Relaxed surfaces of Ac11Cr4ThN20 (P4)

Miller indices refer to the conventional cell with roughly a = 7.1 Å, c = 11.6 Å. A slab's termination, or an adsorbate's site, needn't be the most stable one. Unless it was free, the lattice is the bulk crystal's, which may come from another functional.

A (100) slab with Ac12Cr4N10 beyond the crystal's formula (Ac56Cr20N90Th4), relaxed in r2SCAN:
170
Lattice="11.5142 0 0 0 14.2437 0 0 0 34.6229" pbc="T T F"
Ac 8.65 5.757 7.886
Ac 8.742 12.828 7.935
Ac 8.758 2.25 8.946
Ac 8.729 9.371 8.981
N 10.407 4.569 9.165
N 10.433 11.603 9.289
N 6.91 4.691 9.368
N 6.918 11.811 9.353
N 0.774 9.267 9.591
N 8.963 14.222 9.842
N 8.883 7.119 9.858
Cr 11.368 3.666 10.287
Cr 11.461 10.54 10.31
Cr 5.99 10.722 10.339
Cr 6.012 3.589 10.37
Ac 5.815 14.07 10.449
Ac 5.842 6.937 10.493
Ac 11.48 7.052 10.479
Ac 11.461 13.88 10.506
N 6.911 2.166 10.693
N 6.889 9.309 10.718
N 10.343 2.598 11.157
N 1.077 4.469 11.17
Ac 2.904 9.579 11.284
N 1.041 11.498 11.28
Ac 2.91 2.474 11.393
N 10.277 9.759 11.37
N 4.905 4.274 11.503
Ac 8.681 4.825 11.49
N 4.897 11.434 11.456
Ac 8.625 11.893 11.524
Ac 8.608 1.289 12.547
Ac 2.894 5.792 12.574
Ac 8.58 8.418 12.592
Ac 2.911 12.886 12.571
N 6.942 13.495 12.627
N 4.601 0.833 12.663
N 1.102 0.857 12.662
N 6.928 6.296 12.711
N 1.127 8.012 12.715
N 4.634 7.977 12.692
N 10.416 6.174 12.819
N 10.422 13.243 12.803
N 2.711 3.492 13.725
N 8.075 3.555 13.714
Cr 5.737 7.085 13.744
Cr 5.749 14.22 13.705
Cr 0.018 0.015 13.757
Ac 0.116 3.527 13.803
Cr 0.015 7.149 13.771
Ac 0.125 10.641 13.772
N 2.823 10.633 13.753
N 7.981 10.674 13.753
Th 5.814 3.7 13.983
Th 5.717 10.732 14.003
N 4.787 13.004 14.547
N 10.46 1.094 14.631
N 4.734 5.887 14.566
N 10.465 8.217 14.668
N 6.703 0.969 14.77
N 1.046 6.17 14.78
N 6.684 8.071 14.819
N 1.062 13.307 14.781
Ac 2.904 1.245 14.967
Ac 8.657 5.896 15.027
Ac 2.886 8.371 14.965
Ac 8.628 13 15.022
Ac 8.627 2.299 16.076
Ac 2.853 4.83 16.107
Ac 8.616 9.428 16.1
Ac 2.857 11.96 16.106
N 4.698 2.736 16.167
N 4.696 9.838 16.221
N 10.431 4.448 16.256
N 6.815 4.587 16.349
N 10.42 11.58 16.254
N 1.058 2.511 16.399
N 1.067 9.656 16.392
N 6.799 11.728 16.416
N 3.181 0 17.311
Ac 5.748 0 17.311
N 8.788 0 17.311
Ac 11.465 0 17.311
Cr 5.745 3.56 17.288
Cr 11.505 3.553 17.317
N 3.142 7.122 17.311
Ac 5.724 7.122 17.311
N 8.796 7.122 17.311
Ac 11.477 7.122 17.311
Cr 5.745 10.684 17.335
Cr 11.505 10.691 17.306
N 6.799 2.516 18.207
N 1.067 4.588 18.231
N 1.058 11.733 18.224
N 6.815 9.656 18.274
N 10.42 2.664 18.368
N 4.696 4.405 18.402
N 10.431 9.796 18.367
Ac 2.857 2.284 18.517
Ac 8.616 4.816 18.523
Ac 2.853 9.414 18.516
N 4.698 11.508 18.456
Ac 8.627 11.945 18.547
Ac 8.628 1.244 19.601
Ac 8.657 8.348 19.595
Ac 2.886 5.873 19.658
Ac 2.904 12.999 19.656
N 1.062 0.937 19.842
N 6.684 6.172 19.804
N 1.046 8.074 19.843
N 6.703 13.275 19.853
N 10.465 6.027 19.955
N 10.46 13.15 19.992
N 4.787 1.24 20.076
N 4.734 8.357 20.057
Th 5.717 3.511 20.62
Th 5.814 10.544 20.64
Ac 0.116 10.717 20.82
Cr 5.749 0.024 20.918
Ac 0.125 3.602 20.851
N 2.823 3.61 20.87
N 7.981 3.57 20.869
Cr 0.015 7.094 20.852
Cr 5.737 7.158 20.879
N 8.075 10.689 20.909
N 2.711 10.752 20.898
Cr 0.018 14.229 20.866
N 10.422 1 21.82
N 10.416 8.069 21.804
N 1.127 6.232 21.908
N 4.634 6.266 21.93
N 6.928 7.948 21.911
N 6.942 0.749 21.996
Ac 8.58 5.826 22.031
Ac 2.894 8.452 22.049
N 1.102 13.386 21.961
N 4.601 13.411 21.96
Ac 2.911 1.357 22.052
Ac 8.608 12.955 22.076
Ac 8.625 2.35 23.099
Ac 8.681 9.419 23.132
N 4.905 9.97 23.12
N 4.897 2.81 23.167
Ac 2.91 11.77 23.23
N 1.041 2.746 23.343
N 10.277 4.484 23.253
Ac 2.904 4.664 23.339
N 1.077 9.774 23.453
N 10.343 11.645 23.466
N 6.889 4.934 23.905
N 6.911 12.078 23.93
Ac 11.461 0.364 24.117
Ac 11.48 7.192 24.144
Ac 5.842 7.307 24.129
Ac 5.815 0.173 24.174
Cr 5.99 3.522 24.284
Cr 11.461 3.703 24.313
Cr 11.368 10.577 24.335
Cr 6.012 10.655 24.253
N 8.963 0.021 24.78
N 8.883 7.124 24.765
N 0.774 4.977 25.032
N 6.918 2.433 25.27
N 10.433 2.64 25.334
N 6.91 9.553 25.254
N 10.407 9.674 25.458
Ac 8.729 4.872 25.642
Ac 8.758 11.994 25.676
Ac 8.742 1.416 26.688
Ac 8.65 8.487 26.737

A (100) slab with Ac22Cr4N22 beyond the crystal's formula (Ac44Cr12N62Th2), relaxed in r2SCAN:
120
Lattice="11.5142 0 0 0 14.2437 0 0 0 30.0437" pbc="T T F"
N 2.595 10.633 8.312
Ac 0.362 10.972 8.4
Ac 8.647 5.848 9.148
Ac 3.021 8.441 9.065
Ac 2.826 1.202 9.293
Ac 4.231 11.975 9.347
Ac 8.463 13.034 9.254
Ac 8.689 2.366 10.242
Ac 2.867 4.786 10.3
Ac 8.608 9.435 10.255
N 10.356 4.445 10.382
N 4.572 2.605 10.497
N 6.816 4.73 10.497
N 10.44 11.699 10.505
N 1.068 2.322 10.617
N 0.772 9.462 10.56
N 4.588 9.777 10.65
N 6.733 11.795 10.678
N 3.325 13.897 11.011
N 8.877 7.155 11.105
N 8.826 0.117 11.228
N 3.016 7.008 11.25
Cr 11.493 3.512 11.401
Cr 5.741 3.624 11.377
Cr 11.433 10.618 11.552
Ac 5.773 0.285 11.672
Ac 5.693 7.08 11.667
Ac 11.471 7.108 11.658
Cr 5.783 10.578 11.663
Ac 11.482 14.037 11.666
N 7.003 9.419 12.147
N 1.116 4.578 12.246
N 6.887 2.603 12.268
N 10.381 2.696 12.489
N 4.648 4.524 12.476
N 10.246 9.761 12.534
Ac 2.837 9.49 12.62
N 1.004 11.537 12.557
Ac 8.626 4.829 12.665
Ac 2.828 2.326 12.776
Ac 8.513 11.918 12.758
N 4.983 11.243 13.048
Ac 2.993 12.877 13.685
Ac 8.659 1.319 13.79
Ac 2.822 5.864 13.785
Ac 8.581 8.389 13.819
N 1.09 0.823 13.917
N 6.859 13.55 13.857
N 6.79 6.204 13.961
N 1.027 8.046 13.986
N 4.72 1.123 14.146
N 10.411 6.105 14.058
N 4.676 8.177 14.099
N 10.429 13.193 14.113
Th 5.731 3.724 14.781
Cr 0.014 0 15.022
Cr 5.797 0 15.022
N 2.673 3.57 14.974
N 8.003 3.563 15.021
Cr 5.713 7.122 15.022
Cr 11.478 7.122 15.022
Ac 0.081 10.67 14.989
N 8.003 10.681 15.023
Ac 0.081 3.574 15.054
N 2.673 10.674 15.069
Th 5.731 10.52 15.263
N 10.429 1.05 15.931
N 4.676 6.067 15.944
N 4.72 13.121 15.897
N 10.411 8.139 15.986
N 1.027 6.198 16.058
N 6.79 8.039 16.083
N 1.09 13.421 16.126
N 6.859 0.694 16.187
Ac 8.581 5.855 16.225
Ac 2.822 8.38 16.258
Ac 8.659 12.925 16.253
Ac 2.993 1.366 16.358
N 4.983 3.001 16.996
Ac 8.513 2.325 17.286
Ac 2.828 11.918 17.268
Ac 2.837 4.753 17.423
Ac 8.626 9.415 17.378
N 1.004 2.707 17.487
N 10.246 4.483 17.51
N 4.648 9.72 17.568
N 10.381 11.548 17.555
N 1.116 9.666 17.797
N 6.887 11.64 17.776
N 7.003 4.825 17.896
Ac 11.482 0.207 18.378
Cr 5.783 3.665 18.381
Ac 11.471 7.135 18.386
Ac 5.693 7.164 18.377
Ac 5.773 13.959 18.372
Cr 11.433 3.625 18.492
Cr 11.493 10.731 18.643
Cr 5.741 10.62 18.667
N 3.016 7.236 18.793
N 8.826 14.126 18.815
N 8.877 7.088 18.939
N 3.325 0.347 19.033
N 6.733 2.449 19.366
N 4.588 4.467 19.394
N 1.068 11.921 19.427
N 10.44 2.544 19.539
N 0.772 4.782 19.484
N 6.816 9.513 19.547
N 4.572 11.639 19.546
Ac 2.867 9.458 19.744
N 10.356 9.798 19.662
Ac 8.608 4.808 19.788
Ac 8.689 11.878 19.802
Ac 4.231 2.269 20.696
Ac 8.463 1.209 20.79
Ac 2.826 13.042 20.751
Ac 8.647 8.395 20.895
Ac 3.021 5.802 20.978
Ac 0.362 3.272 21.644
N 2.595 3.611 21.732

A (100) slab with Ac12Cr4N16 beyond the crystal's formula (Ac23Cr8N36Th), relaxed in r2SCAN:
68
Lattice="7.1219 0 0 0 11.5142 0 0 0 31.7709" pbc="T T F"
N 1.453 10.505 8.31
Cr 0.202 11.389 8.994
Ac 3.626 11.445 9.027
N 6.201 10.356 9.814
N 0.747 1.266 9.872
Ac 1.198 8.547 9.906
Ac 5.941 3.018 10.041
Ac 2.278 2.942 11.09
Ac 4.883 8.551 11.087
N 4.456 1.232 11.218
N 2.8 10.271 11.179
N 4.568 4.713 11.523
N 2.371 6.679 11.573
Cr 3.547 0.023 12.238
N 0.07 3.196 12.194
N 7.074 8.715 12.225
Ac 7.078 11.496 12.271
Cr 3.552 5.767 12.464
Ac 7.059 5.794 12.587
N 2.405 1.073 13.055
N 4.551 6.931 13.29
N 4.526 10.546 13.303
Ac 2.293 8.677 13.505
Ac 4.808 2.888 13.578
N 2.785 4.739 13.664
Ac 5.851 8.715 14.648
Ac 1.283 2.865 14.65
N 6.243 1.093 14.833
N 0.888 6.868 14.84
N 6.042 4.762 14.984
N 1.068 10.469 14.996
Cr 0 0.026 15.885
Ac 3.561 0.072 15.885
N 3.561 2.55 15.885
Cr 0 5.807 15.885
Th 3.561 5.902 15.885
N 3.561 8.176 15.885
N 1.08 4.762 16.786
N 6.054 10.469 16.775
N 0.879 1.093 16.938
N 6.234 6.868 16.93
Ac 5.839 2.865 17.121
Ac 1.271 8.715 17.123
N 4.337 4.739 18.107
Ac 2.314 2.888 18.193
Ac 4.829 8.677 18.266
N 2.571 6.931 18.481
N 2.596 10.546 18.468
N 4.717 1.073 18.716
Ac 0.062 5.794 19.184
Cr 3.57 5.767 19.307
Cr 3.575 0.023 19.533
N 0.047 8.715 19.545
Ac 0.044 11.496 19.5
N 7.051 3.196 19.577
N 2.554 4.713 20.248
N 4.751 6.679 20.198
N 2.666 1.232 20.553
N 4.322 10.271 20.592
Ac 4.844 2.942 20.681
Ac 2.239 8.551 20.683
Ac 1.181 3.018 21.73
N 6.375 1.266 21.899
Ac 5.924 8.547 21.865
N 0.92 10.356 21.957
Ac 3.496 11.445 22.744
Cr 6.919 11.389 22.777
N 5.669 10.505 23.461

A (100) slab with Ac6Cr2N4 beyond the crystal's formula (Ac28Cr10N44Th2), relaxed in r2SCAN:
84
Lattice="7.1219 0 0 0 11.5142 0 0 0 34.6229" pbc="T T F"
Ac 1.387 8.645 7.888
Ac 4.882 8.699 8.949
N 2.573 10.401 9.194
N 2.455 6.897 9.361
N 0.037 8.878 9.86
Cr 3.516 11.351 10.291
Cr 3.541 5.987 10.372
Ac 0.197 5.822 10.481
Ac 0.244 11.425 10.5
N 4.958 6.886 10.721
N 4.623 10.329 11.112
N 2.695 1.05 11.18
Ac 4.648 2.922 11.397
N 2.832 4.897 11.503
Ac 2.339 8.641 11.504
Ac 1.331 2.9 12.572
Ac 5.848 8.583 12.566
N 6.249 1.12 12.661
N 6.286 4.614 12.68
N 0.808 6.939 12.683
N 0.961 10.41 12.782
Cr 7.096 0.022 13.749
N 3.625 2.735 13.74
Cr 0.032 5.746 13.732
N 3.573 8.057 13.726
Ac 3.598 0.133 13.815
Th 3.445 5.797 14.01
N 1.231 4.759 14.571
N 6.017 10.466 14.629
N 0.947 1.063 14.762
N 6.164 6.71 14.794
Ac 5.879 2.905 14.974
Ac 1.233 8.66 15.024
Ac 2.289 2.863 16.107
Ac 4.822 8.634 16.089
N 4.396 4.707 16.192
N 2.671 10.437 16.251
N 4.6 1.071 16.394
N 2.533 6.82 16.368
Cr 3.561 0 17.311
N 0 3.167 17.311
Ac 0 5.745 17.311
Cr 3.561 5.755 17.311
N 0 8.816 17.311
Ac 0 11.482 17.311
N 2.522 1.071 18.229
N 4.589 6.82 18.255
N 2.725 4.707 18.431
N 4.451 10.437 18.372
Ac 4.833 2.863 18.516
Ac 2.3 8.634 18.534
Ac 1.242 2.905 19.648
Ac 5.889 8.66 19.599
N 0.958 6.71 19.829
N 6.175 1.063 19.861
N 1.104 10.466 19.993
N 5.891 4.759 20.052
Th 3.677 5.797 20.613
Ac 3.524 0.133 20.808
Cr 0.026 0.022 20.874
N 3.497 2.735 20.883
Cr 7.09 5.746 20.891
N 3.548 8.057 20.897
N 6.161 10.41 21.841
N 0.835 4.614 21.943
N 6.314 6.939 21.94
N 0.873 1.12 21.962
Ac 5.791 2.9 22.051
Ac 1.274 8.583 22.057
N 4.29 4.897 23.12
Ac 4.783 8.641 23.119
Ac 2.474 2.922 23.226
N 4.427 1.05 23.443
N 2.499 10.329 23.511
N 2.164 6.886 23.901
Ac 6.925 5.822 24.142
Ac 6.878 11.425 24.123
Cr 3.581 5.987 24.251
Cr 3.606 11.351 24.332
N 7.085 8.878 24.763
N 4.667 6.897 25.262
N 4.549 10.401 25.429
Ac 2.24 8.699 25.674
Ac 5.735 8.645 26.735

A (100) slab with Ac22Cr4N20 beyond the crystal's formula (Ac44Cr12N60Th2), relaxed in r2SCAN:
118
Lattice="11.5142 0 0 0 14.2437 0 0 0 30.0437" pbc="T T F"
Ac 11.498 10.465 8.301
Ac 3.16 8.343 9.147
Ac 8.496 12.974 9.139
Ac 2.891 1.265 9.231
Ac 8.627 5.89 9.239
Ac 8.691 2.299 10.207
Ac 2.765 4.784 10.151
Ac 8.472 9.48 10.276
N 1.171 9.685 10.334
N 10.339 11.454 10.27
Ac 2.979 11.872 10.272
N 1.057 2.427 10.53
N 4.459 2.818 10.482
N 10.374 4.571 10.492
N 6.771 4.781 10.622
N 4.695 9.662 10.564
N 6.809 11.851 10.631
N 8.951 0.055 11.157
N 3.131 6.942 11.199
N 8.771 7.205 11.242
N 3.128 14.182 11.192
Cr 5.758 3.576 11.448
Cr 11.503 3.561 11.422
Cr 0.013 10.662 11.399
Cr 5.764 10.7 11.519
Ac 0.021 0.018 11.676
Ac 5.763 0.01 11.678
Ac 5.761 7.129 11.704
Ac 11.435 7.135 11.67
N 6.945 2.385 12.011
N 1.15 11.756 12.234
N 1.157 4.582 12.281
N 6.889 9.708 12.445
N 10.423 2.654 12.478
N 10.456 9.716 12.451
N 4.68 11.547 12.625
Ac 2.932 2.354 12.733
Ac 8.6 4.789 12.707
Ac 2.845 9.414 12.689
Ac 8.677 11.948 12.687
N 4.896 4.313 12.798
Ac 8.625 1.295 13.778
Ac 2.917 5.821 13.782
Ac 8.667 8.417 13.805
Ac 2.882 12.954 13.792
N 6.883 6.31 13.931
N 6.893 13.414 13.913
N 1.078 0.924 13.988
N 1.102 7.999 13.966
N 4.771 1.101 14.127
N 10.455 6.081 14.076
N 4.731 8.223 14.127
N 10.437 13.218 14.081
Th 5.785 10.618 14.85
Cr 0.008 0 15.022
Cr 5.807 0 15.022
N 8.042 3.539 14.971
Ac 0.119 3.555 15.005
Cr 0.016 7.122 15.022
Cr 5.802 7.122 15.022
Ac 0.119 10.688 15.039
N 2.646 10.67 14.987
N 2.646 3.574 15.057
N 8.042 10.705 15.073
Th 5.785 3.626 15.194
N 4.731 6.021 15.917
N 4.771 13.143 15.916
N 10.437 1.026 15.963
N 10.455 8.163 15.967
N 6.893 0.83 16.131
N 1.102 6.245 16.078
N 6.883 7.934 16.113
N 1.078 13.32 16.055
Ac 8.667 5.827 16.239
Ac 2.882 1.29 16.252
Ac 2.917 8.423 16.262
Ac 8.625 12.949 16.265
N 4.896 9.931 17.246
Ac 8.6 9.455 17.337
Ac 2.932 11.89 17.311
Ac 8.677 2.296 17.357
N 4.68 2.697 17.419
Ac 2.845 4.829 17.355
N 6.889 4.536 17.599
N 10.456 4.528 17.593
N 10.423 11.59 17.566
N 1.15 2.488 17.81
N 1.157 9.662 17.763
N 6.945 11.859 18.033
Ac 5.761 7.114 18.34
Ac 11.435 7.109 18.374
Ac 0.021 14.225 18.367
Ac 5.763 14.234 18.366
Cr 5.764 3.544 18.525
Cr 0.013 3.582 18.645
Cr 5.758 10.668 18.596
Cr 11.503 10.682 18.622
N 8.771 7.038 18.802
N 3.131 7.301 18.844
N 3.128 0.062 18.851
N 8.951 14.188 18.886
N 6.809 2.392 19.413
N 6.771 9.463 19.422
N 4.695 4.581 19.479
N 1.057 11.817 19.513
N 10.374 9.672 19.552
N 4.459 11.425 19.562
N 1.171 4.559 19.71
Ac 2.979 2.372 19.772
N 10.339 2.789 19.774
Ac 8.472 4.764 19.768
Ac 8.691 11.944 19.836
Ac 2.765 9.459 19.892
Ac 8.627 8.354 20.805
Ac 2.891 12.979 20.813
Ac 8.496 1.27 20.905
Ac 3.16 5.901 20.897
Ac 11.498 3.778 21.742
